Relaxed structures from a DFT study of the gas-phase reaction MoOCl4 + SiH3OH → MoO(OSiH3)Cl3 + HCl; second reactant: a molecular model of a lone silanol, in its smallest model, surface modeled: silica

They can include metastable forms and fragments. Learned potentials proposed many of the starting structures.

A free molecule (3 Cl, 3 H, 1 Mo, 2 O and 1 Si atoms, singlet), relaxed in ωB97X-D3(BJ):
10
pbc="F F F"
Mo -0.913 -0.223 1.058
Cl -0.76 -2.19 -0.138
Cl -3.166 -0.508 0.819
Cl -1.346 2.021 0.971
O -0.667 -0.595 2.628
O 0.761 0.134 0.411
Si 1.396 0.305 -1.133
H 2.323 1.456 -1.088
H 0.275 0.556 -2.069
H 2.098 -0.955 -1.459

The reactants' complex (4 Cl, 4 H, 1 Mo, 2 O and 1 Si atoms, singlet), relaxed in ωB97X-D3(BJ):
12
pbc="F F F"
Mo -1.031 -0.495 1.28
Cl -0.77 -2.065 -0.37
Cl -2.397 0.67 -0.142
Cl -0.706 1.463 2.445
Cl 0.823 -1.34 2.304
O -2.175 -1.203 2.198
O 0.642 0.568 -0.064
H 0.874 1.426 0.311
Si 1.083 0.283 -1.667
H -0.129 0.182 -2.505
H 1.893 -0.949 -1.726
H 1.894 1.461 -2.065
